Relaxed point defects in CoNi2 (Immm)

Each is one defect in a periodic cell, named by the atoms that it adds and removes. Nearby atoms may have rearranged, and its site needn't be the most stable one. Unless it was free, the lattice is the bulk crystal's, which may come from another functional.

One interstitial H atom (Co5HNi10, net moment 16.1 μB), relaxed in r2SCAN with the lattice free:
16
Lattice="-3.686 1.7717 3.6959 -3.686 1.7717 -3.6959 2.4615 -7.078 0" pbc="T T T"
Co -1.229 -5.301 -3.654
Ni -2.455 -3.541 -2.408
Ni -2.434 0.004 -2.438
Ni -1.231 -5.288 -1.173
Ni -3.68 -1.793 -1.173
Ni -1.22 -1.776 -1.169
H -3.686 -0.002 -1.231
Co 0.004 -3.551 0.042
Co -2.455 -3.541 0.061
Co -4.948 -0.004 0.093
Co -2.424 0.001 0.093
Ni -3.685 -1.774 1.284
Ni -1.252 -1.779 1.258
Ni -3.687 1.771 1.284
Ni -2.455 -3.541 2.53
Ni -2.466 0.001 2.527
